Relaxed surfaces of In2Mg13Zn13Te14Se14 (R3)

Miller indices refer to the conventional cell with roughly a = 11.4 Å, c = 41.4 Å. A slab's termination, or an adsorbate's site, needn't be the most stable one. Unless it was free, the lattice is the bulk crystal's, which may come from another functional.

A (10-11) slab (4 In, 26 Mg, 28 Se, 28 Te and 26 Zn atoms), relaxed in r2SCAN with the first 62 atoms held:
112
Lattice="11.4392 0 0 -5.7196 14.3068 0 0 0 33.2307" pbc="T T F"
Zn -4.927 13.165 11.374
Se 7.662 3.544 11.476
Mg -2.434 9.961 11.599
Te 4.093 14.173 11.551
Se 6.535 10.76 11.883
Zn 0 6.23 11.987
Te -2.425 7.259 12.29
Mg 2.397 2.98 12.387
Zn -0.837 13.508 12.544
Se 0 3.841 12.553
Te 2.453 0.196 12.942
Mg 1.636 10.28 12.944
Se -0.805 11.14 13.25
Zn 4.109 6.531 13.342
Te 1.674 7.559 13.556
Mg 6.633 3.352 13.74
Se 4.187 4.115 13.874
Zn 3.334 13.802 14.059
Te 6.583 0.528 14.179
Mg 5.72 10.561 14.353
Se 3.27 11.413 14.637
Zn 8.182 6.872 14.778
Mg -0.886 3.584 14.933
Te 5.72 7.834 15
Se 8.178 4.485 15.434
Zn -4.126 14.118 15.395
Te 10.613 0.847 15.684
Mg -1.663 10.833 15.692
Zn 0.842 7.113 16.028
Se -4.085 11.739 16.011
Mg 3.306 3.953 16.27
Se 0.922 4.686 16.289
Te -1.614 8.126 16.422
In 5.72 0.207 16.809
Te 3.136 1.216 17.078
Mg 2.509 11.171 17.117
Se 0 11.961 17.415
Zn 4.868 7.516 17.492
Mg 7.221 4.318 17.808
Te 2.411 8.444 17.764
Se 4.794 5.098 18.018
Zn 9.933 0.551 18.234
Te 7.44 1.561 18.534
Mg 6.518 11.594 18.481
Se 4.076 12.447 18.763
In 0 5.538 18.938
Zn -2.559 7.799 18.921
Te 6.471 8.876 19.108
Zn 2.343 0.886 19.645
Se 8.575 5.462 19.562
Te 0 2.05 19.766
Mg -0.846 11.836 19.92
Se -3.271 12.769 20.12
Zn 1.717 8.136 20.34
Mg 4.209 4.912 20.532
Te -0.796 9.09 20.484
Zn 6.512 1.144 21.013
Se 1.942 5.831 21.115
Te 4.093 2.153 21.19
Mg 3.286 12.248 21.238
Se 0.815 13.046 21.522
Zn 5.72 8.517 21.626
In 5.117 11.93 6.487
Te 2.147 12.075 7.277
Se 5.665 9.506 7.755
Te 8.15 6.059 8.065
Mg -3.463 8.789 8.173
Se -0.83 2.829 8.458
Zn -0.936 5.192 8.572
Mg 1.057 9.963 8.774
Te -4.24 13.486 8.77
Mg 1.442 1.922 8.922
In 6.264 2.7 8.977
Se -1.551 10.229 9.144
Zn -1.859 12.653 9.163
Te 0.865 6.847 9.421
Zn 2.45 12.766 9.805
Zn 3.04 5.56 9.871
Se 3.332 3.205 9.969
Mg 4.976 9.602 10.154
Te 0.069 14.007 10.174
Zn 7.508 5.83 10.621
Se 2.626 10.441 10.699
Mg 9.914 2.579 10.896
Te 5.026 6.853 10.887
Te 3.26 9.543 21.942
Mg 8.132 5.177 22.129
Se 5.772 6.123 22.179
Zn 10.787 1.584 22.335
Te 8.231 2.428 22.555
Mg -3.983 12.62 22.652
Se 4.981 13.415 22.743
Zn -1.425 8.782 22.919
Te 7.415 9.801 23.217
Mg 0.914 5.34 23.54
Se -1.511 6.347 23.495
Zn 3.236 1.745 23.815
Mg -0.147 12.696 24.058
Te 0.789 2.675 24.158
Se -2.455 13.675 24.295
Zn 2.333 9.036 24.527
Zn 6.88 1.672 24.682
Mg 5.06 5.84 24.717
Se 2.629 6.665 24.83
Mg 3.681 12.823 24.846
Te -0.215 9.885 24.911
Mg -2.604 7.872 25.226
Te 4.911 3.116 25.355
Zn 5.905 9.193 25.372
Se 1.546 13.853 25.6
Te 3.877 10.447 26.174
Se 6.702 7.167 26.295

A (10-11) slab (4 In, 26 Mg, 28 Se, 28 Te and 26 Zn atoms), relaxed in r2SCAN with the first 62 atoms held:
112
Lattice="11.4392 0 0 -5.7196 14.3068 0 0 0 33.2307" pbc="T T F"
Zn -4.927 13.165 11.374
Se 7.662 3.544 11.476
Mg -2.434 9.961 11.599
Te 4.093 14.173 11.551
Se 6.535 10.76 11.883
Zn 0 6.23 11.987
Te -2.425 7.259 12.29
Mg 2.397 2.98 12.387
Zn -0.837 13.508 12.544
Se 0 3.841 12.553
Te 2.453 0.196 12.942
Mg 1.636 10.28 12.944
Se -0.805 11.14 13.25
Zn 4.109 6.531 13.342
Te 1.674 7.559 13.556
Mg 6.633 3.352 13.74
Se 4.187 4.115 13.874
Zn 3.334 13.802 14.059
Te 6.583 0.528 14.179
Mg 5.72 10.561 14.353
Se 3.27 11.413 14.637
Zn 8.182 6.872 14.778
Mg -0.886 3.584 14.933
Te 5.72 7.834 15
Se 8.178 4.485 15.434
Zn -4.126 14.118 15.395
Te 10.613 0.847 15.684
Mg -1.663 10.833 15.692
Zn 0.842 7.113 16.028
Se -4.085 11.739 16.011
Mg 3.306 3.953 16.27
Se 0.922 4.686 16.289
Te -1.614 8.126 16.422
In 5.72 0.207 16.809
Te 3.136 1.216 17.078
Mg 2.509 11.171 17.117
Se 0 11.961 17.415
Zn 4.868 7.516 17.492
Mg 7.221 4.318 17.808
Te 2.411 8.444 17.764
Se 4.794 5.098 18.018
Zn 9.933 0.551 18.234
Te 7.44 1.561 18.534
Mg 6.518 11.594 18.481
Se 4.076 12.447 18.763
In 0 5.538 18.938
Zn -2.559 7.799 18.921
Te 6.471 8.876 19.108
Zn 2.343 0.886 19.645
Se 8.575 5.462 19.562
Te 0 2.05 19.766
Mg -0.846 11.836 19.92
Se -3.271 12.769 20.12
Zn 1.717 8.136 20.34
Mg 4.209 4.912 20.532
Te -0.796 9.09 20.484
Zn 6.512 1.144 21.013
Se 1.942 5.831 21.115
Te 4.093 2.153 21.19
Mg 3.286 12.248 21.238
Se 0.815 13.046 21.522
Zn 5.72 8.517 21.626
In 5.116 11.92 6.515
Te 2.152 12.075 7.278
Se 5.667 9.496 7.758
Te 8.151 6.055 8.064
Mg -3.457 8.783 8.177
Se -0.832 2.826 8.457
Zn -0.934 5.19 8.568
Mg 1.06 9.957 8.776
Te -4.24 13.486 8.768
Mg 1.44 1.923 8.922
In 6.265 2.704 8.978
Se -1.549 10.229 9.143
Zn -1.859 12.651 9.162
Te 0.866 6.846 9.418
Zn 2.452 12.768 9.809
Zn 3.04 5.559 9.868
Se 3.33 3.203 9.967
Mg 4.977 9.597 10.161
Te 0.067 14.007 10.17
Zn 7.511 5.83 10.622
Se 2.627 10.442 10.698
Mg 9.914 2.581 10.897
Te 5.026 6.849 10.885
Te 3.257 9.54 21.953
Mg 8.127 5.194 22.126
Se 5.758 6.126 22.193
Zn 10.785 1.588 22.33
Te 8.232 2.438 22.548
Mg -3.987 12.618 22.65
Se 4.979 13.423 22.743
Zn -1.419 8.786 22.921
Te 7.416 9.804 23.216
Se -1.505 6.353 23.497
Mg 0.947 5.389 23.553
Zn 3.24 1.743 23.813
Te 0.801 2.701 24.13
Mg -0.151 12.694 24.057
Se -2.46 13.677 24.294
Zn 2.341 9.028 24.553
Zn 6.884 1.675 24.67
Mg 5.034 5.872 24.731
Mg 3.678 12.833 24.846
Se 2.609 6.672 24.943
Te -0.213 9.893 24.913
Mg -2.605 7.875 25.225
Te 4.915 3.124 25.339
Zn 5.91 9.207 25.377
Se 1.541 13.862 25.597
Te 3.886 10.467 26.181
Se 6.702 7.179 26.299

A (10-11) slab (4 In, 26 Mg, 28 Se, 28 Te and 26 Zn atoms), relaxed in r2SCAN with the first 61 atoms held:
112
Lattice="11.4392 0 0 -5.7196 14.3068 0 0 0 33.5353" pbc="T T F"
Mg 5.72 10.561 11.517
Se 3.27 11.413 11.802
Zn 8.182 6.872 11.942
Mg -0.886 3.584 12.098
Te 5.72 7.834 12.164
Se 8.178 4.485 12.599
Zn -4.126 14.118 12.56
Te 10.613 0.847 12.849
Mg -1.663 10.833 12.856
Zn 0.842 7.113 13.192
Se -4.085 11.739 13.175
Mg 3.306 3.953 13.434
Se 0.922 4.686 13.453
Te -1.614 8.126 13.586
In 5.72 0.207 13.974
Te 3.136 1.216 14.243
Mg 2.509 11.171 14.281
Se 0 11.961 14.579
Zn 4.868 7.516 14.657
Te 2.411 8.444 14.928
Mg 7.221 4.318 14.973
Se 4.794 5.098 15.182
Zn 9.933 0.551 15.399
Mg 6.518 11.594 15.645
Te 7.44 1.561 15.698
Se 4.076 12.447 15.927
In 0 5.538 16.103
Zn -2.559 7.799 16.086
Te 6.471 8.876 16.273
Se 8.575 5.462 16.726
Zn 2.343 0.886 16.809
Te 0 2.05 16.93
Mg -0.846 11.836 17.085
Se -3.271 12.769 17.284
Zn 1.717 8.136 17.504
Te -0.796 9.09 17.649
Mg 4.209 4.912 17.697
Zn 6.512 1.144 18.178
Se 1.942 5.831 18.28
Te 4.093 2.153 18.354
Mg 3.286 12.248 18.402
Se 0.815 13.046 18.686
Zn 5.72 8.517 18.79
Te 3.294 9.545 19.093
Mg 8.117 5.267 19.19
Zn 10.602 1.488 19.348
Se 5.72 6.127 19.357
Te 8.172 2.483 19.746
Mg -4.084 12.567 19.747
Zn -1.611 8.818 20.146
Se 4.914 13.426 20.053
Te 7.393 9.846 20.36
Mg 0.913 5.639 20.543
Se -1.533 6.401 20.677
Zn 3.334 1.781 20.863
Te 0.864 2.815 20.982
Mg 0 12.848 21.157
Se -2.449 13.7 21.441
Zn 2.463 9.159 21.581
Mg 4.833 5.871 21.737
Te 0 10.121 21.803
Te -0.314 13.752 7.041
Zn 1.852 12.65 7.553
Se 2.312 10.336 7.665
Te 4.721 6.79 7.794
Mg 4.607 9.485 8.077
Se 7.113 3.485 8.335
Zn 7.006 5.833 8.346
Mg 9.363 2.551 8.595
Te 3.915 14.131 8.562
Se 6.529 10.894 9.023
Zn -5.117 13.333 8.967
Mg -2.531 10.043 9.224
Te -2.49 7.288 9.3
Zn -0.757 13.627 9.529
Se -0.129 3.844 9.55
Zn -0.159 6.247 9.658
Te 2.491 0.333 10.088
Mg 1.615 10.319 10.115
Zn 4.19 6.591 10.388
Se -0.774 11.26 10.48
Mg 2.038 3.036 10.636
Te 1.717 7.586 10.717
Mg 6.616 3.332 10.852
Se 4.217 4.21 11.042
Zn 3.31 13.813 11.238
Te 6.578 0.545 11.291
Se 2.495 6.776 22.16
Zn 7.432 2.164 22.326
Te 4.952 3.137 22.411
Mg 4.137 13.201 22.559
Se 1.678 14.03 22.694
Zn 6.649 9.402 22.879
Te 4.168 10.458 23.102
Mg -2.311 6.185 23.206
Se 6.63 6.974 23.222
In -0.023 2.461 23.728
Te 8.85 3.482 24.034
Mg -3.354 13.329 23.964
Se 5.7 14.235 24.234
Zn -0.863 9.603 24.442
Zn 3.664 2.366 24.558
Mg 1.694 6.499 24.657
Te -3.336 10.583 24.663
Mg 0.392 13.374 24.803
Se -0.739 7.245 24.854
Zn 2.79 9.791 25.246
Se 4.023 0.243 25.493
Te 1.722 3.767 25.458
In 6.137 7.881 25.896
Te 0.717 11.005 26.07
Se 3.372 7.729 26.209

A (10-14) slab (4 In, 26 Mg, 28 Se, 28 Te and 26 Zn atoms), relaxed in r2SCAN with the first 44 atoms held:
112
Lattice="11.4392 0 0 0 19.19 0 0 0 28.7736" pbc="T T F"
Mg 10.593 1.107 11.526
Zn 4.883 5.666 11.494
Zn 4.868 15.341 11.596
Se 0.922 12.29 11.977
Te 6.583 7.634 12.241
Se 0.815 2.957 12.303
Mg 3.306 11.646 12.329
Te 6.471 17.329 12.31
Mg 3.286 2.124 12.458
Zn 9.053 6.681 12.657
Zn 8.88 16.304 12.689
Se 4.914 3.973 13.294
Se 4.794 13.514 13.265
Te 10.613 8.666 13.383
Te 10.643 18.205 13.393
Mg 7.356 3.075 13.461
Mg 7.221 12.734 13.476
Zn 1.593 7.626 13.653
Zn 1.717 17.308 13.747
In 0 14.357 13.84
Te 3.294 0.134 14.413
Se 8.99 4.906 14.356
Te 3.136 9.686 14.403
Se 8.575 14.605 14.417
Mg 0 4.027 14.538
In 5.72 8.678 14.677
Zn 5.72 18.283 14.668
Te 7.393 1.03 15.358
Se 1.634 5.877 15.38
Te 7.44 10.715 15.488
Mg 4.209 14.617 15.533
Mg 4.056 4.934 15.559
Se 1.942 15.704 15.575
Zn 9.828 0.034 15.689
Zn 9.933 9.692 15.736
Te 0 11.757 16.308
Se 5.72 16.501 16.358
Te 0 1.993 16.468
Se 5.72 6.775 16.483
Mg 8.229 5.942 16.622
Mg 8.117 15.673 16.646
Zn 2.463 1.05 16.759
Zn 2.343 10.689 16.788
Se 9.906 17.402 17.362
In 1.149 0.831 6.592
Te 8.734 12.116 7.234
Se 3.013 17.737 7.231
Te 1.515 13.569 7.939
Te 1.633 3.81 8.015
Se 7.385 9.003 8.015
Zn 11.102 11.792 8.044
Mg 5.246 17.011 7.959
Se 7.284 18.46 8.175
Mg 9.438 8.013 8.834
Zn 3.711 12.757 8.937
Zn 3.829 3.102 9.044
Mg 9.461 17.606 9.041
Te 5.674 4.936 9.081
Se 11.399 9.622 9.18
Te 5.665 14.439 9.196
Se 11.304 0.094 9.286
Zn 8.125 13.278 9.461
Mg 2.26 18.354 9.517
Zn 7.844 4.058 10.045
Mg 2.249 8.988 10
Se 4.146 10.652 10.092
Mg 6.628 9.772 10.249
Se 4.026 1.042 10.286
Te 9.856 5.694 10.289
Mg 6.471 0.226 10.377
Zn 0.878 4.49 10.373
Zn 0.843 14.266 10.416
Te 9.752 15.196 10.375
Se 8.154 2.02 11.262
Te 2.403 6.618 11.332
Se 8.091 11.611 11.331
Mg 10.49 10.677 11.424
Te 2.382 16.231 11.392
Se 9.867 7.921 17.505
Te 4.036 12.566 17.459
Te 4.076 3.002 17.591
Zn 6.537 1.943 17.667
Mg 0.894 6.663 17.709
Mg 0.836 16.513 17.767
Zn 6.411 11.531 17.925
Se 2.408 8.713 18.273
Te 8.254 3.891 18.437
Se 2.464 18.423 18.429
Te 8.063 13.525 18.454
Mg 0.193 9.809 18.56
Mg 4.865 17.482 18.648
Mg 4.848 7.841 18.777
Zn 10.742 2.862 18.946
Zn 10.542 12.703 18.903
Se 6.603 0.085 19.304
Mg 8.634 9.395 19.378
Zn 3.188 14.11 19.402
Se 6.233 9.799 19.571
Mg 9.113 18.408 19.669
Te 0.649 4.936 19.788
Te 0.687 14.584 19.78
Zn 3.067 4.026 20.091
Mg 1.553 0.672 20.314
Zn 6.547 4.393 20.287
Se 10.416 10.774 20.434
Zn 7.271 15.127 20.378
Se 10.561 1.106 20.566
Te 4.773 15.61 20.731
Te 4.705 6.01 20.839
In 5.683 2.025 21.001
Te 9.116 16.35 21.538
Se 3.143 2.082 21.631

A (10-17) slab (4 In, 26 Mg, 28 Se, 28 Te and 26 Zn atoms), relaxed in r2SCAN with the first 45 atoms held:
112
Lattice="11.4392 0 0 -5.7196 26.9835 0 0 0 24.3897" pbc="T T F"
Mg 3.306 14.469 10.3
Te 3.294 22.425 10.264
Se 0 2.393 10.49
Zn 0.793 7.406 10.514
Te 2.453 9.464 10.655
Se 4.794 16.519 10.704
Mg 2.509 1.628 10.846
Zn 5.72 21.489 10.786
Te -4.046 23.54 10.935
In 0 17.485 11.034
Se 4.076 3.697 11.086
Zn 4.883 8.483 11.087
Mg 7.221 15.823 11.115
Te 6.583 10.579 11.283
Mg 6.518 2.898 11.498
Se -2.864 17.877 11.524
Zn -1.611 22.668 11.52
Te 0 24.764 11.749
Se 8.168 4.891 11.805
Zn 9.053 9.771 11.938
Te -0.826 11.878 12.109
Mg -0.846 4.096 12.332
Se 1.942 19.245 12.348
Zn 2.463 23.932 12.281
Te 4.105 25.984 12.535
Se 0.815 6.087 12.588
Zn 1.593 10.947 12.646
Mg 4.209 18.186 12.597
Te 3.136 13.132 12.821
Se 5.72 20.222 12.89
Mg 3.286 5.325 12.96
Zn -4.878 24.994 12.983
Te 2.411 0.182 13.247
Se 4.914 7.33 13.273
In 5.72 12.234 13.353
Mg -3.322 19.501 13.389
Te 7.44 14.413 13.592
Se -1.533 21.357 13.618
Mg 7.356 6.509 13.673
Zn -0.852 26.322 13.72
Te 6.471 1.445 13.879
Se 8.99 8.512 14.049
Zn -1.506 13.493 14.104
Te 0 15.635 14.105
Mg 0.913 20.728 14.069
Se 7.264 10.352 6.968
Te -1.7 17.727 7.224
Te 8.926 4.94 7.446
Se 0.971 24.787 7.519
Se -0.042 11.664 7.62
Mg -1.955 10.093 7.836
Te 2.378 18.856 7.917
Zn -2.595 15.626 8.06
Se 5.046 26.206 8.058
In 0.111 3.828 8.175
Te 1.728 6.124 8.317
Mg 3.32 24.476 8.319
Zn 8.002 2.901 8.359
Se 4.145 13.002 8.426
Zn 0.591 17.047 8.422
Mg 2.233 11.436 8.619
Mg 6.378 11.879 8.641
Te 6.346 20.122 8.601
Se 3.307 0.297 8.835
Te 5.735 7.174 8.957
Zn 4.598 18.287 9.068
Mg -4.193 25.569 9.055
Mg -0.132 26.31 9.23
Zn -2.9 18.959 9.341
Mg 0.643 23.097 9.278
Zn 3.943 5.447 9.434
Se 8.104 13.981 9.431
Se 0.921 14.93 9.536
Mg -0.81 13.088 9.558
Te -0.91 20.967 9.603
Se 7.405 1.201 9.752
Zn 8.059 6.28 9.752
Te -1.624 8.229 9.926
Mg 9.907 0.388 10.148
Zn 1.622 20.114 10.104
Se 2.546 22.692 14.362
Zn 8.904 0.532 14.602
Mg -0.012 7.618 14.61
Zn 1.674 2.21 14.732
Te 10.54 2.651 14.732
Mg 4.113 9.248 14.741
Se 1.617 9.684 14.764
Mg 4.959 21.743 14.904
Te 4.034 16.7 14.985
Mg -2.359 23.29 15.042
Zn 2.273 14.588 15.071
Zn 6.595 16.432 15.07
Se -4.839 23.776 15.08
Zn 5.651 3.454 15.301
Te 3.181 4.089 15.52
Mg 8.238 10.461 15.456
Se 5.747 10.937 15.621
Zn -0.788 17.573 15.582
Mg 1.664 24.585 15.796
Se -0.807 25.082 15.811
Te -3.286 18.247 15.915
Zn 9.761 4.813 16.131
Te 7.224 5.254 16.177
Mg 0.812 11.751 16.164
Se -1.656 12.253 16.196
Zn 3.275 18.826 16.337
Te 0.761 19.388 16.532
In -5.414 26.32 16.617
Se 3.214 26.318 16.663
Te 0.018 6.384 17.019
Se 2.502 13.3 16.977
Te 4.992 20.397 17.26

A (10-17) slab (4 In, 26 Mg, 28 Se, 28 Te and 26 Zn atoms), relaxed in r2SCAN with the first 45 atoms held:
112
Lattice="11.4392 0 0 -5.7196 26.9835 0 0 0 24.3897" pbc="T T F"
Mg 3.306 14.469 10.3
Te 3.294 22.425 10.264
Se 0 2.393 10.49
Zn 0.793 7.406 10.514
Te 2.453 9.464 10.655
Se 4.794 16.519 10.704
Mg 2.509 1.628 10.846
Zn 5.72 21.489 10.786
Te -4.046 23.54 10.935
In 0 17.485 11.034
Se 4.076 3.697 11.086
Zn 4.883 8.483 11.087
Mg 7.221 15.823 11.115
Te 6.583 10.579 11.283
Mg 6.518 2.898 11.498
Se -2.864 17.877 11.524
Zn -1.611 22.668 11.52
Te 0 24.764 11.749
Se 8.168 4.891 11.805
Zn 9.053 9.771 11.938
Te -0.826 11.878 12.109
Mg -0.846 4.096 12.332
Se 1.942 19.245 12.348
Zn 2.463 23.932 12.281
Te 4.105 25.984 12.535
Se 0.815 6.087 12.588
Zn 1.593 10.947 12.646
Mg 4.209 18.186 12.597
Te 3.136 13.132 12.821
Se 5.72 20.222 12.89
Mg 3.286 5.325 12.96
Zn -4.878 24.994 12.983
Te 2.411 0.182 13.247
Se 4.914 7.33 13.273
In 5.72 12.234 13.353
Mg -3.322 19.501 13.389
Te 7.44 14.413 13.592
Se -1.533 21.357 13.618
Mg 7.356 6.509 13.673
Zn -0.852 26.322 13.72
Te 6.471 1.445 13.879
Se 8.99 8.512 14.049
Zn -1.506 13.493 14.104
Te 0 15.635 14.105
Mg 0.913 20.728 14.069
Se 7.284 10.396 6.963
Te -1.701 17.734 7.221
Te 8.932 4.943 7.446
Se 0.966 24.784 7.516
Se -0.039 11.688 7.627
Mg -1.941 10.098 7.856
Te 2.382 18.864 7.921
In 0.176 3.709 8.041
Zn -2.6 15.632 8.053
Se 5.046 26.201 8.059
Te 1.696 6.118 8.333
Mg 3.315 24.481 8.315
Zn 8.017 2.909 8.364
Se 4.13 13.005 8.419
Zn 0.592 17.059 8.399
Mg 2.236 11.412 8.615
Te 6.348 20.122 8.6
Mg 6.369 11.891 8.656
Se 3.312 0.293 8.838
Te 5.738 7.171 8.977
Zn 4.602 18.288 9.069
Mg -4.193 25.574 9.054
Mg -0.12 26.326 9.223
Zn -2.895 18.971 9.343
Mg 0.634 23.113 9.287
Zn 3.915 5.456 9.424
Se 8.105 13.989 9.431
Mg -0.81 13.098 9.568
Se 0.911 14.965 9.559
Te -0.905 20.966 9.604
Zn 8.072 6.252 9.725
Se 7.413 1.203 9.755
Te -1.63 8.23 9.935
Mg 9.92 0.402 10.149
Zn 1.632 20.136 10.107
Se 2.549 22.686 14.361
Zn 8.902 0.527 14.601
Mg -0.01 7.614 14.595
Zn 1.674 2.207 14.732
Te 10.54 2.647 14.74
Mg 4.114 9.244 14.737
Se 1.617 9.684 14.766
Mg 4.963 21.746 14.908
Te 4.03 16.714 14.994
Mg -2.358 23.291 15.042
Zn 2.278 14.601 15.061
Zn 6.59 16.427 15.07
Se -4.838 23.775 15.081
Zn 5.654 3.452 15.304
Te 3.181 4.085 15.522
Mg 8.236 10.462 15.452
Se 5.744 10.938 15.62
Zn -0.795 17.573 15.581
Mg 1.667 24.579 15.794
Se -0.803 25.078 15.81
Te -3.287 18.239 15.909
Zn 9.757 4.799 16.127
Te 7.224 5.258 16.182
Mg 0.811 11.752 16.154
Se -1.657 12.253 16.196
Zn 3.264 18.842 16.35
Te 0.75 19.39 16.532
In -5.415 26.319 16.617
Se 3.213 26.314 16.665
Te 0.019 6.378 17.012
Se 2.496 13.311 16.973
Te 4.986 20.411 17.271

A (2-1-13) slab (4 In, 26 Mg, 28 Se, 28 Te and 26 Zn atoms), relaxed in r2SCAN with the first 47 atoms held:
112
Lattice="15.4078 0 0 4.2464 19.3529 0 0 0 26.2564" pbc="T T F"
Te 8.145 0.592 10.946
Mg 4.897 6.035 10.98
Se 12.417 1.623 11.065
Zn 8.786 7.241 11.215
Te 1.093 2.667 11.288
Mg 13.185 8.224 11.319
Se 5.375 3.582 11.525
Zn 17.1 9.375 11.52
Te 9.397 4.7 11.666
Se 13.63 5.7 11.823
Mg 6.124 10.239 11.834
Te 2.293 6.765 11.906
Zn 10.031 11.322 11.995
Se 6.513 7.692 12.086
Mg 14.399 12.274 12.095
Te 10.644 8.765 12.336
Mg 7.245 14.244 12.412
Zn 18.299 13.362 12.46
Se 14.889 9.761 12.555
Te 3.518 10.813 12.805
Zn 11.164 15.308 12.802
Se 7.813 11.809 12.928
Mg 15.551 16.389 12.939
In 9.389 18.225 12.861
Te 11.887 12.793 13.189
Zn 4.199 17.484 13.25
Se 16.058 13.865 13.336
Te 4.726 14.898 13.546
Zn 8.192 0.213 13.611
Mg 12.592 1.113 13.62
Se 8.94 15.483 13.796
Zn 1.071 2.04 13.869
Te 12.982 16.953 13.913
Mg 5.575 3.224 14.057
Se 17.318 17.942 14.061
Te 6.15 18.935 14.223
Zn 9.418 4.246 14.28
Mg 13.688 5.156 14.37
In 2.316 6.253 14.645
Mg 6.69 7.26 14.601
Se 6.135 0.891 14.74
Te 10.086 1.713 14.688
Se 14.291 2.664 14.836
Zn 10.539 8.347 14.947
Te 2.934 3.573 15.095
Mg 14.923 9.334 15.126
Se 7.2 4.823 15.217
Te 14.544 1.424 7.374
Zn 13.99 3.848 7.772
Se 11.703 4.529 8.09
Te 15.989 5.524 8.149
In 17.811 16.955 8.207
Mg 11.249 6.928 8.35
Zn 15.39 7.961 8.475
Te 8.602 7.546 8.553
Se 13.059 8.698 8.752
Te 17.283 9.634 8.848
Zn 8.077 10.002 8.893
Se 8.383 19.293 9.059
Mg 12.584 11.122 9.171
Te 9.957 11.792 9.221
Zn 16.72 12.074 9.197
Se 5.872 10.642 9.274
Se 14.36 12.827 9.507
Mg 5.359 13.053 9.574
Zn 9.358 14.257 9.554
Te 18.253 14.015 9.708
Se 7.12 14.953 9.847
Zn 14.732 1.139 9.897
Mg 6.697 17.577 9.89
Te 11.123 16.011 10.009
Mg 13.736 15.231 10.122
Se 15.58 16.852 10.319
Zn 10.218 18.513 10.38
Te 4.127 17.97 10.549
Mg 15.009 19.246 10.521
Mg 3.584 1.87 10.598
Mg 11.977 4.1 10.577
Zn 15.854 5.202 10.779
Zn 7.635 3.048 11.043
Te 11.205 5.778 15.399
Se 15.301 6.795 15.469
Zn 3.361 10.369 15.547
Mg 7.677 11.603 15.612
Se 8.28 8.905 15.789
Te 4.229 7.829 15.857
Mg 16.137 13.294 15.972
Zn 11.595 12.649 16.184
Se 16.517 10.796 16.323
Zn 4.602 14.321 16.366
Mg 8.955 15.398 16.492
Zn 5.457 17.955 16.604
Te 12.077 9.685 16.674
Te 5.199 11.789 16.711
Mg 17.259 17.304 16.691
Zn 12.919 16.355 16.842
Se 9.39 12.901 16.897
Se 17.772 14.873 17.029
Mg 6.933 0.032 17.073
Mg 13.908 1.64 17.116
Te 13.618 13.855 17.104
Zn 10.046 1.167 17.509
Te 6.44 15.834 17.522
Se 10.687 17.006 17.464
Mg 7.873 4.244 17.595
In 9.958 8.095 17.655
Zn 11.115 4.757 17.835
Te 14.749 17.991 17.781
Se 19.034 18.823 17.813
Se 7.885 1.928 18.435
Te 11.952 2.609 18.761
Se 9.346 5.995 18.988
